Relaxed point defects in SnGe7Te8 (R3m)

Each is one defect in a periodic cell, named by the atoms that it adds and removes. Nearby atoms may have rearranged, and its site needn't be the most stable one. Unless it was free, the lattice is the bulk crystal's, which may come from another functional.

One interstitial Ga atom (GaGe28Sn4Te32, charge +3), relaxed in r2SCAN+rVV10:
65
Lattice="-8.4153 -4.8586 7.2788 0 9.7171 7.2788 -8.4153 4.8586 -7.2788" pbc="T T T"
Te -8.42 7.183 -5.241
Te -8.411 4.447 -1.999
Te -12.723 4.648 -1.752
Te -4.112 4.642 -1.76
Te -10.481 8.31 -1.749
Te -6.361 8.316 -1.749
Te -8.416 11.914 -1.635
Ge -10.676 3.568 -0.338
Ge -6.166 3.567 -0.349
Ge -12.654 0.189 -0.051
Ge -4.168 0.186 -0.056
Ge -8.418 7.623 -0.143
Sn -8.416 0.187 0.074
Sn -12.619 7.292 0.068
Sn -4.213 7.291 0.064
Ga -8.442 5.127 0.71
Te -12.587 2.328 1.941
Te -4.239 2.318 1.949
Te -8.417 9.447 1.943
Te -10.542 13.135 1.919
Te -6.281 13.146 1.917
Te -14.743 5.866 2.049
Te -2.093 5.865 2.044
Te -8.412 2.493 2.086
Te -12.629 9.571 2.074
Te -4.207 9.569 2.068
Te -10.558 5.95 2.332
Te -6.283 5.935 2.31
Ge -8.406 12.11 3.346
Ge -14.718 1.344 3.533
Ge -2.112 1.338 3.532
Ge -12.58 -2.353 3.556
Ge -4.236 -2.353 3.56
Ge -8.411 -2.257 3.613
Ge -10.529 1.456 3.591
Ge -6.296 1.456 3.597
Ge -10.549 8.575 3.584
Ge -6.275 8.562 3.577
Ge -12.763 4.998 3.777
Ge -4.076 4.993 3.763
Ge -8.406 5.064 4.011
Te -14.665 10.805 5.544
Te -2.166 10.802 5.535
Te -8.418 -0.162 5.621
Te -10.463 3.498 5.626
Te -6.373 3.504 5.626
Te -10.61 10.839 5.594
Te -6.224 10.824 5.587
Te -12.624 7.155 5.688
Te -4.21 7.151 5.684
Te -8.415 7.187 5.803
Ge -10.475 -1.083 7.221
Ge -6.355 -1.082 7.224
Sn -8.414 -4.763 7.259
Ge -8.414 2.588 7.281
Ge -14.703 6.229 7.255
Ge -2.122 6.226 7.251
Ge -10.521 6.247 7.357
Ge -6.3 6.249 7.357
Te -8.417 4.691 9.293
Te -10.517 8.346 9.288
Te -6.312 8.348 9.289
Ge -8.413 0.087 10.892
Ge -10.502 3.785 10.91
Ge -6.324 3.793 10.92
